Relaxed structures: Cmcm ZrSi(010) on Fm-3m GeTe(100)

5 cells of ZrSi(010) on 4 of GeTe(100), with [201] along [011]; the film is strained by +0.2% and −0.1% in the plane and +0.1% along its normal. The learned potential PET-MAD placed the film on the substrate, for up to three pairs of terminations. DFT then relaxed up to 6 Å on each side of the interface, with the rest of the substrate held and the rest of the film rigid, and the same atoms of each slab alone.

The interface (32 Ge, 30 Si, 32 Te and 30 Zr atoms), relaxed in r2SCAN+rVV10:
124
Lattice="8.4071 0 0 0 8.4071 0 0 0 50.4" pbc="T T F"
Te 0.001 4.084 6.968
Te 4.204 4.084 6.968
Te 0.001 8.287 6.968
Te 4.204 8.287 6.968
Ge 2.103 2.269 7.14
Ge 6.306 2.269 7.14
Ge 2.103 6.472 7.14
Ge 6.306 6.472 7.14
Ge 4.2 0.091 9.802
Ge 8.403 0.091 9.802
Ge 4.2 4.295 9.802
Ge 8.403 4.295 9.802
Te 2.103 2.001 9.922
Te 6.306 2.001 9.922
Te 2.103 6.205 9.922
Te 6.306 6.205 9.922
Te 0 0 12.944
Te 4.204 0 12.944
Ge 2.102 2.102 12.944
Ge 6.305 2.102 12.944
Te 0 4.204 12.944
Te 4.204 4.204 12.944
Ge 2.102 6.305 12.944
Ge 6.305 6.305 12.944
Ge 0 0 15.917
Ge 4.204 0 15.917
Te 2.102 2.102 15.917
Te 6.305 2.102 15.917
Ge 0 4.204 15.917
Ge 4.204 4.204 15.917
Te 2.102 6.305 15.917
Te 6.305 6.305 15.917
Te 0 0 18.889
Te 4.204 0 18.889
Ge 2.102 2.102 18.889
Ge 6.305 2.102 18.889
Te 0 4.204 18.889
Te 4.204 4.204 18.889
Ge 2.102 6.305 18.889
Ge 6.305 6.305 18.889
Ge 0 0 21.861
Ge 4.204 0 21.861
Te 2.102 2.102 21.861
Te 6.305 2.102 21.861
Ge 0 4.204 21.861
Ge 4.204 4.204 21.861
Te 2.102 6.305 21.861
Te 6.305 6.305 21.861
Ge 2.027 1.862 24.743
Ge 6.301 1.907 24.733
Te 4.208 4.18 24.733
Ge 2.111 6.08 24.714
Ge 6.278 6.067 24.706
Te 8.387 8.373 24.744
Te 0.011 4.185 24.833
Te 4.21 8.392 24.808
Te 2.071 1.87 27.737
Te 6.183 2.094 27.708
Te 6.348 6.348 27.821
Ge 4.238 8.108 27.843
Te 2.24 6.226 27.856
Ge 8.353 0.03 28.341
Ge 4.147 4.147 28.319
Ge 0.012 3.46 28.392
Si 5.955 5.168 30.232
Si 4.276 0.152 30.341
Si 7.624 1.833 30.333
Si 0.929 6.873 30.278
Si 2.568 3.524 30.354
Zr 5.114 2.663 30.846
Zr 1.764 1.019 30.853
Zr 3.41 6.051 30.89
Zr 6.804 7.669 30.868
Zr 0.072 4.361 30.989
Zr 4.296 0.157 33.046
Zr 7.669 1.851 33.041
Zr 5.977 5.213 33.022
Zr 0.934 6.888 33.041
Zr 2.622 3.527 33.06
Si 1.778 1.005 33.646
Si 5.144 2.686 33.638
Si 6.817 7.731 33.645
Si 0.091 4.368 33.692
Si 3.453 6.046 33.652
Si 5.975 1.006 35.222
Si 0.931 2.687 35.222
Si 4.294 4.369 35.222
Si 7.657 6.05 35.222
Si 2.613 7.731 35.222
Zr 0.09 0.165 35.895
Zr 3.453 1.846 35.895
Zr 6.816 3.528 35.895
Zr 1.772 5.209 35.895
Zr 5.135 6.891 35.895
Zr 5.975 1.006 37.975
Zr 0.931 2.687 37.975
Zr 4.294 4.369 37.975
Zr 7.657 6.05 37.975
Zr 2.613 7.731 37.975
Si 0.09 0.165 38.648
Si 3.453 1.846 38.648
Si 6.816 3.528 38.648
Si 1.772 5.209 38.648
Si 5.135 6.891 38.648
Si 4.295 0.165 40.208
Si 7.657 1.847 40.208
Si 2.613 3.528 40.208
Si 5.976 5.21 40.208
Si 0.932 6.891 40.208
Zr 1.774 1.004 40.808
Zr 5.137 2.686 40.808
Zr 0.093 4.367 40.808
Zr 3.455 6.048 40.808
Zr 6.818 7.73 40.808
Zr 4.294 0.16 42.994
Zr 7.657 1.841 42.994
Zr 2.612 3.522 42.994
Zr 5.975 5.204 42.994
Zr 0.931 6.885 42.994
Si 1.771 1 43.506
Si 5.134 2.682 43.506
Si 0.09 4.363 43.506
Si 3.453 6.045 43.506
Si 6.816 7.726 43.506

The strained slab of Cmcm ZrSi(010) alone (30 Si and 30 Zr atoms), relaxed in r2SCAN+rVV10:
60
Lattice="8.4071 0 0 0 8.4071 0 0 0 26.88" pbc="T T F"
Si 4.273 0.147 6.84
Si 7.636 1.829 6.84
Si 2.592 3.51 6.84
Si 5.954 5.191 6.84
Si 0.91 6.873 6.84
Zr 1.751 0.988 7.352
Zr 5.114 2.67 7.352
Zr 0.07 4.351 7.352
Zr 3.433 6.032 7.352
Zr 6.795 7.714 7.352
Zr 4.274 0.149 9.555
Zr 7.637 1.83 9.555
Zr 2.593 3.511 9.555
Zr 5.955 5.193 9.555
Zr 0.911 6.874 9.555
Si 1.752 0.99 10.146
Si 5.115 2.671 10.146
Si 0.07 4.352 10.146
Si 3.433 6.034 10.146
Si 6.796 7.715 10.146
Si 5.955 0.99 11.728
Si 0.911 2.672 11.728
Si 4.274 4.353 11.728
Si 7.637 6.035 11.728
Si 2.592 7.716 11.728
Zr 0.07 0.149 12.401
Zr 3.433 1.831 12.401
Zr 6.796 3.512 12.401
Zr 1.752 5.194 12.401
Zr 5.114 6.875 12.401
Zr 5.955 0.99 14.481
Zr 0.911 2.672 14.481
Zr 4.274 4.353 14.481
Zr 7.637 6.035 14.481
Zr 2.592 7.716 14.481
Si 0.07 0.149 15.153
Si 3.433 1.831 15.153
Si 6.796 3.512 15.153
Si 1.752 5.194 15.153
Si 5.114 6.875 15.153
Si 4.274 0.15 16.714
Si 7.637 1.831 16.714
Si 2.593 3.513 16.714
Si 5.956 5.194 16.714
Si 0.911 6.876 16.714
Zr 1.754 0.989 17.314
Zr 5.117 2.67 17.314
Zr 0.072 4.352 17.314
Zr 3.435 6.033 17.314
Zr 6.798 7.715 17.314
Zr 4.274 0.144 19.5
Zr 7.637 1.826 19.5
Zr 2.592 3.507 19.5
Zr 5.955 5.188 19.5
Zr 0.911 6.87 19.5
Si 1.751 0.985 20.012
Si 5.114 2.666 20.012
Si 0.07 4.348 20.012
Si 3.433 6.029 20.012
Si 6.795 7.71 20.012
